Relaxed point defects in CdMg2TeSe2 (Imm2)

Each is one defect in a periodic cell, named by the atoms that it adds and removes. Nearby atoms may have rearranged, and its site needn't be the most stable one. Unless it was free, the lattice is the bulk crystal's, which may come from another functional.

One Se vacancy (Cd8Mg16Se15Te8, charge +2), relaxed in r2SCAN+rVV10:
47
Lattice="8.709 0 -6.0904 -8.709 0 -6.0904 0 13.0637 0" pbc="T T T"
Mg -0.033 8.896 -11.924
Se -2.196 8.815 -10.572
Se 2.177 8.902 -10.599
Te 2.176 0.098 -10.544
Se -2.288 4.281 -10.485
Te -2.165 12.985 -10.454
Cd -2.254 6.61 -9.164
Mg -2.188 2.21 -8.98
Mg 2.173 10.872 -8.956
Mg -2.182 10.717 -8.867
Cd 2.182 7.132 -8.734
Mg 2.173 1.836 -8.493
Se -4.341 2.205 -7.548
Se -0.075 2.249 -7.487
Se 4.421 2.247 -7.488
Se -4.378 10.781 -7.543
Se 0.021 10.792 -7.549
Se 4.323 10.791 -7.548
Te -0.089 6.491 -7.385
Te 4.452 6.49 -7.384
Te -4.417 6.57 -7.364
Mg -3.762 4.227 -6.222
Mg 8.111 4.227 -6.223
Cd -4.3 13.006 -6.136
Cd -0.023 13.002 -6.08
Cd 4.377 13.001 -6.079
Mg -0.006 8.864 -5.868
Mg 4.357 8.863 -5.867
Mg 0.063 4.186 -5.821
Mg 4.284 4.184 -5.822
Mg -4.323 8.896 -5.833
Se -2.161 8.813 -4.48
Se 2.176 8.782 -4.513
Te 2.175 0.011 -4.371
Se -2.074 4.281 -4.393
Se 2.173 4.265 -4.433
Te -2.189 12.984 -4.363
Cd 2.18 6.549 -3.118
Cd -2.09 6.61 -3.07
Mg -2.174 2.209 -2.889
Mg 2.172 10.737 -2.854
Mg 2.173 2.303 -2.813
Mg -2.182 10.715 -2.776
Se -0.021 2.204 -1.458
Se 0.014 10.78 -1.453
Te 0.068 6.567 -1.27
Cd -0.052 13.006 -0.046

One Se vacancy (Cd8Mg16Se15Te8, charge -2), relaxed in r2SCAN+rVV10:
47
Lattice="8.709 0 -6.0904 -8.709 0 -6.0904 0 13.0637 0" pbc="T T T"
Mg -0.027 8.835 -11.915
Mg 0.002 4.517 -11.748
Se -2.258 8.693 -10.552
Se -2.291 4.331 -10.529
Se 2.112 8.725 -10.534
Te -2.117 13.046 -10.381
Te 2.251 13.062 -10.373
Cd 1.68 5.816 -9.947
Mg 2.569 2.666 -9.284
Mg -2.109 2.37 -8.885
Cd -2.242 6.491 -8.924
Mg -2.173 10.675 -8.909
Mg 2.177 10.677 -8.921
Se 0.219 2.382 -7.708
Te 4.037 6.454 -7.672
Se 4.459 2.218 -7.464
Se -4.283 2.255 -7.48
Se -4.355 10.783 -7.513
Se 0.003 10.816 -7.488
Se 4.367 10.788 -7.496
Te 0.08 6.593 -7.417
Te -4.466 6.346 -7.183
Cd 0.072 0.143 -6.245
Cd -4.319 13.059 -6.069
Cd -8.617 0.058 -6.044
Mg 4.32 8.687 -5.978
Cd 4.399 13.051 -6.036
Mg 0.067 4.274 -5.928
Mg 4.333 4.282 -5.939
Mg -4.464 8.812 -5.842
Mg -0.017 8.825 -5.818
Mg -4.535 3.915 -5.395
Se -2.06 4.234 -4.494
Se 2.204 4.28 -4.456
Se -2.239 8.846 -4.498
Se 2.203 8.784 -4.452
Te -2.064 0.074 -4.365
Te 2.162 0.035 -4.33
Cd -2.35 6.512 -3.125
Cd 2.179 6.521 -2.988
Mg -2.177 10.793 -2.836
Mg 2.168 10.755 -2.805
Mg -2.056 2.391 -2.727
Mg 2.237 2.364 -2.746
Te -0.138 6.616 -1.428
Se -0.014 10.845 -1.396
Se 0.111 2.42 -1.24

One Se vacancy (Cd8Mg16Se15Te8, charge -1, atomic moments summing to 0.3 μB), relaxed in r2SCAN+rVV10:
47
Lattice="8.709 0 -6.0904 -8.709 0 -6.0904 0 13.0637 0" pbc="T T T"
Cd 0.061 0.055 -12.133
Mg -0.024 8.866 -11.9
Mg 0.047 4.454 -11.74
Se -2.269 8.716 -10.562
Se -2.25 4.324 -10.533
Se 2.118 8.666 -10.515
Te -2.162 0.009 -10.406
Te 2.235 0.025 -10.383
Cd 1.896 5.762 -9.819
Mg 2.421 2.588 -9.151
Cd -2.244 6.511 -8.968
Mg -2.149 2.368 -8.877
Mg -2.203 10.701 -8.922
Mg 2.174 10.668 -8.933
Se 0.163 2.357 -7.669
Te 4.068 6.46 -7.65
Se 4.431 2.26 -7.504
Te 0.1 6.552 -7.488
Se -4.365 10.783 -7.496
Se -0.008 10.814 -7.527
Se 4.368 10.786 -7.532
Se -4.323 2.278 -7.448
Te -4.456 6.391 -7.222
Cd 0.073 0.093 -6.216
Cd -4.312 13.052 -6.066
Cd 4.378 13.053 -6.098
Mg 4.304 8.723 -5.97
Mg 0.036 4.275 -5.923
Mg 4.343 4.287 -5.918
Mg -0.004 8.813 -5.883
Mg -4.447 8.819 -5.818
Mg -4.482 4.047 -5.515
Se -2.099 4.266 -4.469
Se 2.187 4.282 -4.466
Se -2.198 8.814 -4.502
Se 2.179 8.778 -4.466
Te -2.068 0.072 -4.358
Te 2.183 0.031 -4.342
Cd -2.301 6.538 -3.06
Cd 2.158 6.523 -3.006
Mg 2.219 2.358 -2.765
Mg -2.154 10.776 -2.845
Mg 2.167 10.75 -2.811
Mg -2.053 2.386 -2.731
Se -0.004 10.849 -1.39
Te -0.095 6.597 -1.347
Se 0.107 2.411 -1.247

One Te vacancy (Cd8Mg16Se16Te7, charge +2), relaxed in r2SCAN+rVV10:
47
Lattice="8.709 0 -6.0904 -8.709 0 -6.0904 0 13.0637 0" pbc="T T T"
Mg -0.02 4.247 -11.953
Mg -0.017 8.814 -11.953
Se 2.175 4.218 -10.596
Se -2.166 4.309 -10.579
Se -2.163 8.746 -10.578
Se 2.178 8.843 -10.597
Te -2.068 13.062 -10.379
Cd 2.183 6.531 -9.239
Cd -2.178 6.527 -9.11
Mg -2.154 2.401 -8.931
Mg -2.153 10.656 -8.934
Mg 2.173 2.803 -8.531
Mg 2.177 10.257 -8.531
Se -4.353 2.3 -7.552
Se -4.352 10.757 -7.554
Se -0.033 2.229 -7.469
Se 4.382 2.231 -7.473
Se -0.032 10.83 -7.472
Se 4.384 10.828 -7.469
Te -4.385 6.529 -7.422
Te 0.038 6.53 -7.435
Te 4.323 6.53 -7.432
Cd -3.936 13.06 -6.466
Cd 4.378 -0.001 -5.993
Cd -0.022 13.06 -5.991
Mg -4.34 4.245 -5.862
Mg -4.337 8.813 -5.864
Mg -0.032 4.243 -5.842
Mg 4.38 4.241 -5.841
Mg -0.03 8.817 -5.843
Mg 4.383 8.816 -5.84
Se -2.195 4.312 -4.488
Se 2.174 4.27 -4.519
Se -2.191 8.749 -4.488
Se 2.176 8.791 -4.521
Te 2.178 -0.001 -4.309
Te -2.287 13.061 -4.287
Cd 2.181 6.53 -3.118
Cd -2.168 6.531 -3.02
Mg 2.176 2.346 -2.856
Mg 2.177 10.714 -2.857
Mg -2.205 2.402 -2.843
Mg -2.204 10.657 -2.84
Se -0.004 2.305 -1.464
Se -0.003 10.757 -1.463
Te 0.036 6.531 -1.332
Cd -0.418 0 -0.381

One Te vacancy (Cd8Mg16Se16Te7, charge -2), relaxed in r2SCAN+rVV10:
47
Lattice="8.709 0 -6.0904 -8.709 0 -6.0904 0 13.0637 0" pbc="T T T"
Mg -0.059 4.141 -12.007
Mg 0.048 8.922 -12.03
Cd 0.827 0.715 -11.279
Te -2.015 0.034 -10.564
Se -2.258 4.187 -10.592
Se 2.129 4.336 -10.622
Se 2.222 8.715 -10.617
Se -2.128 8.799 -10.575
Mg 1.98 2.218 -9.167
Cd -2.186 6.49 -9.228
Cd 2.179 6.524 -9.15
Mg 2.374 10.828 -9.154
Mg -2.155 10.843 -8.953
Mg -2.364 2.206 -8.851
Se 4.199 2.18 -7.689
Se 0.151 10.885 -7.688
Se -0.08 2.273 -7.553
Se 4.435 10.786 -7.543
Se -4.314 10.855 -7.546
Se -4.47 2.079 -7.396
Te -4.334 6.527 -7.422
Te -0.023 6.536 -7.411
Te 4.38 6.525 -7.412
Cd -0.071 0.013 -6.102
Cd 4.426 13.052 -6.103
Mg 4.298 4.125 -5.971
Mg 0.053 8.938 -5.97
Mg -4.404 4.138 -5.944
Mg -0.039 4.193 -5.863
Mg -4.299 8.914 -5.913
Mg 4.394 8.866 -5.858
Cd -5.181 12.329 -5.16
Se -2.228 4.264 -4.492
Se 2.166 4.251 -4.499
Se 2.186 8.812 -4.498
Se -2.098 8.873 -4.499
Te -2.341 13.033 -4.473
Te 2.178 -0.001 -4.42
Cd 2.178 6.531 -3.079
Cd -2.162 6.569 -3.137
Mg -2.205 2.224 -2.865
Mg 2.165 2.294 -2.773
Mg 2.19 10.768 -2.772
Mg -1.993 10.857 -2.759
Se -0.045 2.205 -1.466
Te -0.018 6.533 -1.329
Se 0.115 10.982 -1.302

One Te vacancy (Cd8Mg16Se16Te7, charge +1, atomic moments summing to 0.4 μB), relaxed in r2SCAN+rVV10:
47
Lattice="8.709 0 -6.0904 -8.709 0 -6.0904 0 13.0637 0" pbc="T T T"
Mg -0.005 4.236 -11.953
Mg -0.005 8.822 -11.954
Se 2.176 4.239 -10.574
Se -2.149 4.307 -10.567
Se -2.148 8.752 -10.567
Se 2.175 8.821 -10.574
Te -2.033 13.061 -10.296
Cd 2.182 6.53 -9.204
Cd -2.181 6.529 -9.111
Mg -2.182 2.405 -8.889
Mg -2.182 10.653 -8.89
Mg 2.175 2.835 -8.499
Mg 2.177 10.226 -8.5
Se -4.39 2.351 -7.56
Se -4.389 10.71 -7.56
Se -0.031 2.258 -7.454
Se 4.382 2.259 -7.454
Se -0.03 10.8 -7.455
Se 4.383 10.801 -7.454
Te -4.381 6.531 -7.41
Te 0.025 6.529 -7.415
Te 4.337 6.53 -7.416
Cd -3.467 -0.001 -6.791
Cd -0.117 13.061 -5.983
Cd 4.464 13.062 -5.985
Mg -4.352 4.24 -5.861
Mg -4.352 8.822 -5.86
Mg -0.041 4.245 -5.821
Mg 4.391 4.246 -5.821
Mg -0.039 8.814 -5.821
Mg 4.392 8.814 -5.821
Se -2.209 4.307 -4.475
Se 2.175 4.281 -4.522
Se -2.207 8.752 -4.474
Se 2.177 8.777 -4.522
Te 2.173 13.062 -4.379
Te -2.331 13.062 -4.208
Cd 2.182 6.529 -3.098
Cd -2.164 6.529 -3.02
Mg 2.176 2.327 -2.875
Mg 2.178 10.733 -2.875
Mg -2.176 2.403 -2.8
Mg -2.175 10.657 -2.801
Se 0.031 2.346 -1.47
Se 0.032 10.712 -1.472
Te 0.032 6.529 -1.319
Cd -0.878 13.06 -0.685

One Te vacancy (Cd8Mg16Se16Te7, charge -1, atomic moments summing to 0.4 μB), relaxed in r2SCAN+rVV10:
47
Lattice="8.709 0 -6.0904 -8.709 0 -6.0904 0 13.0637 0" pbc="T T T"
Mg -0.072 4.18 -11.992
Mg 0.014 8.943 -11.991
Cd 0.744 0.348 -11.529
Se -2.27 4.184 -10.574
Se 2.131 4.283 -10.619
Se -2.179 8.821 -10.57
Se 2.22 8.778 -10.621
Te -2.014 0.025 -10.529
Mg 2.001 2.18 -9.168
Cd -2.205 6.502 -9.23
Cd 2.18 6.532 -9.163
Mg 2.356 10.884 -9.174
Mg -2.179 10.832 -8.913
Mg -2.344 2.21 -8.832
Se 4.209 2.18 -7.689
Se 0.147 10.882 -7.693
Se -0.048 2.23 -7.575
Se 4.401 10.826 -7.576
Se -4.344 10.873 -7.485
Te -4.335 6.496 -7.398
Te -0.025 6.532 -7.431
Te 4.383 6.529 -7.432
Se -4.466 2.012 -7.338
Cd 4.425 0.007 -6.099
Cd -0.067 13.049 -6.096
Mg 4.293 4.138 -5.968
Mg 0.062 8.924 -5.971
Mg -4.374 4.116 -5.9
Mg 0 4.182 -5.889
Mg -4.287 8.878 -5.904
Mg 4.353 8.877 -5.888
Cd -5.096 12.73 -5.449
Se -2.179 4.238 -4.484
Se 2.173 4.244 -4.477
Se 2.179 8.812 -4.477
Se -2.086 8.873 -4.489
Te -2.34 13.037 -4.441
Te 2.179 13.06 -4.394
Cd 2.178 6.529 -3.061
Cd -2.144 6.556 -3.142
Mg -2.177 2.228 -2.824
Mg 2.17 2.289 -2.757
Mg 2.18 10.766 -2.757
Mg -2.014 10.846 -2.747
Se -0.014 2.189 -1.397
Te -0.018 6.563 -1.305
Se 0.104 11.037 -1.256

One Mg vacancy (Cd8Mg15Se16Te8, charge -2), loosely relaxed in r2SCAN+rVV10:
47
Lattice="8.709 0 -6.0904 -8.709 0 -6.0904 0 13.0637 0" pbc="T T T"
Mg 0.001 8.727 -12.029
Se 2.132 4.255 -10.652
Se -2.137 4.257 -10.648
Se -2.167 8.779 -10.565
Se 2.168 8.778 -10.564
Te -2.144 0.001 -10.44
Te 2.153 -0.001 -10.438
Cd -2.195 6.413 -9.222
Cd 2.207 6.41 -9.224
Mg -2.191 2.406 -8.963
Mg 2.192 2.406 -8.965
Mg -2.175 10.739 -8.924
Mg 2.173 10.737 -8.923
Se -4.351 2.279 -7.524
Se 0.001 2.28 -7.532
Se 4.353 2.282 -7.524
Se -4.356 10.811 -7.514
Se -0.001 10.815 -7.503
Se 4.354 10.811 -7.514
Te -4.337 6.538 -7.409
Te 0.005 6.545 -7.437
Te 4.347 6.54 -7.411
Cd -4.375 0.037 -6.097
Cd 0.004 0.042 -6.096
Cd 4.385 0.039 -6.099
Mg -0.001 4.24 -5.863
Mg -4.365 8.83 -5.858
Mg 0.002 8.828 -5.865
Mg 4.365 8.83 -5.857
Mg -4.391 4.226 -5.799
Mg 4.388 4.228 -5.799
Se -2.167 4.295 -4.469
Se 2.165 4.294 -4.469
Se -2.175 8.787 -4.467
Se 2.177 8.784 -4.465
Te -2.184 0.026 -4.34
Te 2.192 0.025 -4.344
Cd -2.057 6.538 -2.958
Cd 2.066 6.535 -2.954
Mg 2.101 2.364 -2.753
Mg -2.165 10.749 -2.819
Mg 2.164 10.75 -2.82
Mg -2.097 2.367 -2.75
Se 0.003 2.356 -1.362
Se 0 10.788 -1.414
Te 0.002 6.324 -1.169
Cd 0.006 0.1 -0.11

One Mg vacancy (Cd8Mg15Se16Te8, charge -1, atomic moments summing to 0.6 μB), relaxed in r2SCAN+rVV10:
47
Lattice="8.709 0 -6.0904 -8.709 0 -6.0904 0 13.0637 0" pbc="T T T"
Mg -0.01 8.756 -11.919
Se 2.099 4.284 -10.71
Se 2.184 8.781 -10.552
Te -2.153 0.02 -10.457
Te 2.175 0.015 -10.461
Se -2.201 8.785 -10.549
Cd -2.193 6.432 -9.226
Cd 2.19 6.412 -9.238
Mg -2.148 2.427 -9.004
Mg 2.166 2.423 -8.997
Mg -2.168 10.762 -8.917
Mg 2.173 10.756 -8.92
Se -4.313 2.293 -7.551
Se 0.003 2.286 -7.542
Se 4.328 2.288 -7.549
Se -4.34 10.807 -7.505
Se 0.004 10.82 -7.502
Se 4.341 10.813 -7.502
Te -4.317 6.536 -7.378
Te -0.003 6.547 -7.439
Te 4.308 6.555 -7.399
Cd -4.345 0.046 -6.121
Cd 0.006 0.045 -6.095
Cd 4.363 0.046 -6.107
Mg -0.009 4.237 -5.872
Mg -0.003 8.836 -5.862
Mg -4.382 4.203 -5.799
Mg 4.377 4.229 -5.839
Mg -4.339 8.847 -5.834
Mg 4.325 8.847 -5.838
Se 6.591 4.312 -4.621
Se -2.169 4.287 -4.463
Se 2.169 4.266 -4.482
Se 2.144 8.748 -4.412
Se -2.154 8.763 -4.423
Te -2.18 0.014 -4.334
Te 2.189 0.005 -4.332
Cd -2.139 6.5 -2.952
Cd 2.178 6.462 -2.983
Mg 2.138 2.345 -2.761
Mg -2.129 2.354 -2.763
Mg -2.171 10.749 -2.793
Mg 2.169 10.743 -2.789
Se 0.004 2.358 -1.403
Se -0.001 10.754 -1.384
Te 0.017 6.294 -1.158
Cd 0.01 0.098 -0.086

One Cd vacancy (Cd7Mg16Se16Te8, charge -2), loosely relaxed in r2SCAN+rVV10:
47
Lattice="8.709 0 -6.0904 -8.709 0 -6.0904 0 13.0637 0" pbc="T T T"
Mg -0.002 4.11 -11.992
Mg 0.002 8.954 -11.991
Te -1.912 0.001 -10.581
Te 1.915 13.06 -10.582
Se -2.18 4.249 -10.542
Se 2.175 4.247 -10.542
Se -2.175 8.814 -10.541
Se 2.18 8.812 -10.541
Cd -2.18 6.531 -9.165
Cd 2.187 6.53 -9.165
Mg -2.194 2.176 -8.951
Mg 2.193 2.173 -8.953
Mg -2.194 10.888 -8.952
Mg 2.196 10.885 -8.951
Se -4.363 2.234 -7.529
Se 4.363 2.233 -7.531
Se 0 2.259 -7.523
Se -4.362 10.828 -7.529
Se 0.001 10.799 -7.523
Se 4.365 10.827 -7.53
Te -4.355 6.531 -7.384
Te 0.002 6.529 -7.391
Te 4.362 6.53 -7.385
Cd 0.004 13.061 -6.088
Cd -4.514 0 -5.989
Cd 4.522 -0.001 -5.992
Mg -4.37 4.173 -5.867
Mg -0.001 4.188 -5.856
Mg 4.366 4.171 -5.868
Mg -4.366 8.889 -5.867
Mg 0.002 8.87 -5.856
Mg 4.371 8.888 -5.868
Se -2.186 4.261 -4.469
Se 2.184 4.259 -4.468
Se -2.183 8.799 -4.468
Se 2.188 8.797 -4.469
Te -2.211 -0.001 -4.383
Te 2.219 13.061 -4.384
Cd -2.147 6.53 -3.049
Cd 2.155 6.528 -3.049
Mg -2.098 2.295 -2.762
Mg 2.098 2.291 -2.761
Mg -2.096 10.766 -2.762
Mg 2.101 10.764 -2.764
Se 0 2.18 -1.388
Se 0.003 10.881 -1.39
Te 0.003 6.532 -1.252

One Cd vacancy (Cd7Mg16Se16Te8, charge -1, atomic moments summing to 0.6 μB), relaxed in r2SCAN+rVV10:
47
Lattice="8.709 0 -6.0904 -8.709 0 -6.0904 0 13.0637 0" pbc="T T T"
Mg -0.007 4.115 -12.024
Mg 0.008 8.946 -12.024
Se -2.179 4.242 -10.561
Se 2.167 4.244 -10.564
Se -2.166 8.816 -10.563
Se 2.18 8.819 -10.561
Te 1.763 0 -10.526
Te -1.762 13.062 -10.521
Cd -2.183 6.53 -9.179
Cd 2.192 6.53 -9.182
Mg -2.15 2.257 -8.903
Mg 2.138 2.258 -8.908
Mg -2.134 10.799 -8.906
Mg 2.153 10.808 -8.906
Se -4.371 2.23 -7.543
Se 4.359 2.235 -7.549
Se -0.004 2.257 -7.455
Se -4.357 10.828 -7.549
Se 0.008 10.803 -7.456
Se 4.372 10.827 -7.544
Te -4.35 6.531 -7.392
Te 0.004 6.531 -7.42
Te 4.354 6.528 -7.392
Cd 4.598 0.002 -6.079
Cd -4.591 13.058 -6.075
Cd 0.003 13.061 -6.003
Mg -4.363 4.183 -5.87
Mg 4.351 4.181 -5.867
Mg -4.351 8.879 -5.869
Mg 4.364 8.876 -5.87
Mg -0.003 4.232 -5.838
Mg 0.005 8.828 -5.839
Se -2.19 4.272 -4.47
Se 2.181 4.266 -4.464
Se -2.18 8.794 -4.467
Se 2.192 8.789 -4.47
Te -2.312 13.062 -4.388
Te 2.318 13.061 -4.39
Cd -2.156 6.531 -3.046
Cd 2.162 6.529 -3.045
Mg -2.098 2.31 -2.783
Mg 2.084 2.303 -2.776
Mg 2.099 10.749 -2.783
Mg -2.083 10.755 -2.778
Se -0.011 2.143 -1.388
Se 0.01 10.917 -1.389
Te 0.002 6.531 -1.27

One interstitial Se atom (Cd8Mg16Se17Te8, charge -2), loosely relaxed in r2SCAN+rVV10:
49
Lattice="8.709 0 -6.0904 -8.709 0 -6.0904 0 13.0637 0" pbc="T T T"
Mg -0.045 4.247 -11.929
Se 1.778 8.778 -10.918
Se 2.185 4.245 -10.609
Te 2.196 13.015 -10.504
Se -2.144 4.224 -10.428
Te -2.075 0.003 -10.247
Cd 2.376 6.657 -9.299
Cd -2.186 6.583 -9.121
Se 4.383 8.831 -9.087
Mg 2.45 10.588 -9.029
Mg 2.208 2.283 -8.931
Mg -2.16 10.632 -8.876
Mg -2.063 2.314 -8.755
Se 0.174 10.794 -7.707
Te 0.141 6.439 -7.564
Se -4.354 2.248 -7.55
Se 4.35 2.224 -7.489
Se -4.355 10.716 -7.479
Se 0.114 2.215 -7.411
Te -4.35 6.569 -7.338
Te 4.355 6.126 -7.198
Se 4.35 11.29 -7.218
Mg 4.362 8.844 -6.279
Cd -4.347 13.029 -6.163
Mg 0.356 8.8 -6.119
Mg 8.38 8.795 -6.095
Cd 0.054 12.91 -6.109
Cd 8.662 12.909 -6.103
Mg -4.356 4.195 -5.896
Mg 0.037 4.246 -5.836
Cd 4.351 0.252 -5.703
Mg 4.342 3.977 -5.635
Mg -4.34 8.858 -5.615
Se -1.747 8.804 -4.855
Se 2.366 8.769 -4.551
Se -2.191 4.258 -4.513
Se 6.356 8.769 -4.547
Te -2.184 13.022 -4.408
Se 2.129 4.225 -4.327
Te 2.071 0.008 -4.152
Cd -2.36 6.686 -3.227
Cd 2.192 6.59 -3.027
Mg -2.427 10.597 -2.94
Mg -2.215 2.294 -2.836
Mg 2.162 10.633 -2.791
Mg 2.058 2.315 -2.654
Se -0.161 10.783 -1.599
Te -0.139 6.446 -1.471
Se -0.122 2.213 -1.316

One interstitial Se atom (Cd8Mg16Se17Te8, charge -1, atomic moments summing to 0.6 μB), loosely relaxed in r2SCAN+rVV10:
49
Lattice="8.709 0 -6.0904 -8.709 0 -6.0904 0 13.0637 0" pbc="T T T"
Mg -0.041 4.178 -11.924
Se 1.837 8.663 -10.815
Se 2.183 4.167 -10.625
Se -2.191 4.247 -10.504
Te 2.19 13.011 -10.502
Te -2.054 13.049 -10.276
Cd 2.241 6.514 -9.311
Cd -2.228 6.553 -9.118
Se 4.393 9.394 -8.984
Mg 2.207 10.649 -9.03
Mg 2.193 2.249 -8.924
Mg -2.204 10.621 -8.894
Mg -2.1 2.328 -8.816
Se -4.351 2.227 -7.56
Se 0.054 10.731 -7.614
Se 0.081 2.192 -7.461
Se 4.355 2.297 -7.519
Te 0.078 6.374 -7.54
Se -4.356 10.703 -7.466
Te 4.36 6.358 -7.429
Te -4.348 6.581 -7.296
Se 4.241 11.355 -7.065
Mg 4.347 8.939 -6.171
Cd -4.348 13.017 -6.161
Mg 0.284 8.699 -6.071
Mg 8.445 8.701 -6.05
Cd 0.05 12.931 -6.13
Mg -4.352 4.175 -5.91
Mg 0.041 4.175 -5.842
Mg 4.352 4.18 -5.812
Cd 4.366 0.46 -5.635
Mg -4.351 8.9 -5.576
Se -1.821 8.637 -4.76
Se -2.178 4.167 -4.536
Se 2.318 8.731 -4.536
Se 6.387 8.74 -4.546
Se 2.186 4.247 -4.415
Te -2.173 13.018 -4.413
Te 2.067 13.059 -4.178
Cd -2.216 6.511 -3.22
Cd 2.241 6.548 -3.022
Mg -2.165 10.64 -2.988
Mg -2.191 2.254 -2.83
Mg 2.201 10.624 -2.807
Mg 2.103 2.337 -2.719
Se -0.058 10.727 -1.517
Se -0.08 2.199 -1.367
Te -0.061 6.38 -1.438
Cd -0.024 12.936 -0.042

One interstitial Te atom (Cd8Mg16Se16Te9, charge -2), loosely relaxed in r2SCAN+rVV10:
49
Lattice="8.709 0 -6.0904 -8.709 0 -6.0904 0 13.0637 0" pbc="T T T"
Mg -0.064 4.26 -11.91
Se 2.178 4.289 -10.6
Te 2.188 0.073 -10.479
Se -2.073 4.19 -10.322
Te -2.111 0.018 -10.24
Cd 2.125 6.751 -9.518
Cd -2.167 6.58 -9.096
Te 4.255 8.543 -9.088
Mg 2.352 10.677 -9.093
Mg 2.229 2.377 -8.856
Mg -2.153 10.676 -8.848
Mg -2.043 2.283 -8.681
Se 0.166 10.872 -7.689
Se -4.363 2.298 -7.533
Te 0.165 6.513 -7.53
Se -4.357 10.814 -7.497
Se 0.134 2.245 -7.359
Se 4.361 2.224 -7.426
Te -4.366 6.593 -7.359
Se 4.341 11.171 -7.263
Te 4.315 6.017 -6.923
Cd -4.364 0.032 -6.143
Mg 4.325 8.732 -6.116
Mg 0.351 8.897 -6.089
Mg 8.265 8.906 -6.147
Cd 8.644 12.956 -6.056
Cd 0.061 12.954 -6.046
Mg -4.36 4.252 -5.884
Cd 4.361 0.158 -5.781
Mg 0.06 4.291 -5.817
Mg -4.321 8.912 -5.746
Mg 4.373 3.879 -5.437
Se -7 9.013 -5.003
Se -1.753 8.842 -4.846
Se -2.192 4.27 -4.509
Se 2.311 8.804 -4.467
Se 6.358 8.795 -4.476
Te -2.209 0.019 -4.398
Te 2.117 0.002 -4.151
Se 2.085 4.19 -4.246
Cd -2.415 6.537 -3.052
Cd 2.158 6.579 -3.025
Mg -2.42 10.63 -3.006
Mg -2.235 2.332 -2.802
Mg 2.121 10.665 -2.724
Mg 2.033 2.28 -2.61
Se -0.225 10.898 -1.627
Te -0.145 6.491 -1.408
Se -0.146 2.235 -1.292

One interstitial Te atom (Cd8Mg16Se16Te9, charge -1, atomic moments summing to 0.6 μB), loosely relaxed in r2SCAN+rVV10:
49
Lattice="8.709 0 -6.0904 -8.709 0 -6.0904 0 13.0637 0" pbc="T T T"
Cd -0.063 13.045 -12.107
Mg -0.187 4.245 -12.02
Se 2.046 4.196 -10.711
Te 2.162 0.007 -10.432
Se -2.16 9.033 -10.416
Te -2.238 13.054 -10.366
Se -2.088 4.012 -10.319
Cd 1.779 6.558 -9.573
Cd -2.31 6.55 -9.364
Mg 2.278 10.637 -9.03
Mg 2.119 2.342 -8.937
Te 4.188 7.621 -8.84
Mg -2.141 2.15 -8.664
Mg -2.152 10.843 -8.692
Se 0.164 10.93 -7.586
Se -4.429 2.281 -7.496
Se 4.286 2.328 -7.523
Te -0.048 6.528 -7.502
Se 4.387 10.953 -7.513
Se 0.072 2.203 -7.41
Te -4.333 6.578 -7.395
Se -4.38 10.759 -7.401
Te 5.019 6.33 -6.196
Cd -4.431 0.009 -6.127
Cd 4.337 0.083 -6.098
Mg 0.234 8.909 -6.065
Mg 8.383 8.952 -6.079
Cd 0.085 13.023 -5.968
Mg -0.011 4.241 -5.896
Mg -4.415 4.271 -5.885
Mg 4.415 8.958 -5.822
Mg -4.39 8.779 -5.647
Mg 4.307 3.885 -5.501
Se -6.877 8.958 -4.826
Se -1.916 9.047 -4.785
Se -2.206 4.282 -4.552
Se 2.229 8.866 -4.479
Te -2.227 0.115 -4.415
Se 2.044 4.229 -4.36
Te 2.238 0.016 -4.239
Cd -1.976 6.692 -3.441
Cd 2.246 6.587 -3.095
Mg -2.225 10.821 -2.964
Mg -2.253 2.394 -2.825
Mg 2.05 2.313 -2.704
Mg 2.186 10.735 -2.736
Se -0.101 10.939 -1.555
Se -0.141 2.225 -1.393
Te -0.026 6.569 -1.449

One interstitial Mg atom (Cd8Mg17Se16Te8, charge +1, atomic moments summing to 0.5 μB), loosely relaxed in r2SCAN+rVV10:
49
Lattice="8.709 0 -6.0904 -8.709 0 -6.0904 0 13.0637 0" pbc="T T T"
Mg -0.003 4.236 -11.957
Mg -0.001 8.831 -11.957
Te -2.215 0.003 -10.388
Te 2.226 0.001 -10.387
Cd -2.148 6.534 -9.174
Cd 2.161 6.534 -9.181
Mg -2.286 2.482 -8.944
Mg 2.273 2.476 -8.934
Mg -2.29 10.586 -8.946
Mg 2.27 10.59 -8.933
Mg 0.004 0.002 -8.65
Se -0.012 2.493 -7.72
Se -0.017 10.573 -7.721
Se -4.367 2.292 -7.476
Se 4.366 2.284 -7.484
Se -4.369 10.773 -7.477
Se 4.364 10.786 -7.482
Te -4.323 6.533 -7.446
Te 0.008 6.533 -7.412
Te 4.33 6.534 -7.448
Cd -4.21 0 -6.185
Cd 4.203 0.004 -6.175
Cd 0.06 0.001 -5.864
Mg -4.306 4.271 -5.859
Mg -0.006 4.265 -5.853
Mg 4.302 4.268 -5.869
Mg -4.304 8.795 -5.859
Mg -0.007 8.802 -5.854
Mg 4.304 8.801 -5.87
Se -6.503 4.321 -4.555
Se 6.496 4.328 -4.561
Se -6.502 8.746 -4.555
Se 6.497 8.739 -4.561
Se -2.158 4.271 -4.462
Se 2.154 4.269 -4.47
Se -2.157 8.795 -4.46
Se 2.154 8.799 -4.472
Te -2.221 0.002 -4.247
Te 2.273 0.002 -4.183
Cd 2.182 6.535 -3.064
Cd -2.162 6.532 -3.049
Mg -2.168 2.351 -2.778
Mg 2.168 2.372 -2.761
Mg -2.171 10.716 -2.778
Mg 2.164 10.694 -2.762
Se -0.004 2.256 -1.391
Se -0.007 10.811 -1.391
Te 0.013 6.533 -1.32
Cd 0.008 0.002 -0.023
